Monoclinic Hf4InGaC2 from first principles

Hf4InGaC2 was derived from Hf2GaC (P63/mmc; itself a constructed crystal) by replacing 50% of the Ga by In in an ordered pattern.

How was it computed?
r2SCAN: meta-GGA DFT (VASP), gave the structure
PET-OMat-S: machine-learned potential, relaxed for itself

Computing times, on virtual CPUs of a shared Intel Xeon server
Method | k-points | One run
r2SCAN (VASP) | 9×9×9 | 10 min on 16 CPUs
PET-OMat-S | n/a | under 1 s on 1 CPU
One run is the wall time to compute the 16-atom cell from scratch, at fixed geometry with those k-points, plus any analysis of its bands, orbitals and charges, which differs between methods.

The formation energy's elemental references include diamond-cubic C. The density of states is a broadened average over interpolated bands, and can be 20% or more from the value at the Fermi level itself.

Where are the atoms?
The crystal is monoclinic (C2/m). Its primitive cell in extended XYZ format, in Å:
16
Lattice="-3.2935 0 0 0 5.6931 0.0007 -1.6468 -2.8482 -14.3997" pbc="T T T"
C 0 0 0
C -1.647 2.847 0
C -1.647 2.839 -7.183
C -3.294 0.006 -7.216
In -1.647 -0.982 -10.796
In -3.294 3.826 -3.603
Ga -3.294 1.912 -10.802
Ga -1.647 0.933 -3.598
Hf -1.647 -0.929 -5.994
Hf -3.294 1.877 -5.955
Hf -3.294 3.774 -8.406
Hf -1.647 0.968 -8.444
Hf -3.294 -1.908 -13.187
Hf -1.647 0.955 -13.16
Hf -1.647 4.753 -1.212
Hf -3.294 1.889 -1.239

What is known of its stability?
At 0 K, PET-OMat-S finds no imaginary vibration in a supercell of 32 atoms. Its r2SCAN energy of mixing from Hf2GaC and Hf2InC in the P63/mmc structure is +13 meV/atom.

What does the calculation predict?
Property | r2SCAN | PET-OMat-S
Formation energy (eV/atom) | −0.868 | −0.755
Volume per atom (Å³) | 16.87 | 17.15
Bulk modulus (GPa) | n/a | 134
Density of states within 0.4 eV of E_F (states/eV per atom) | 0.27 | n/a

It has no band gap in r2SCAN, and the states at the Fermi level are mainly Hf d.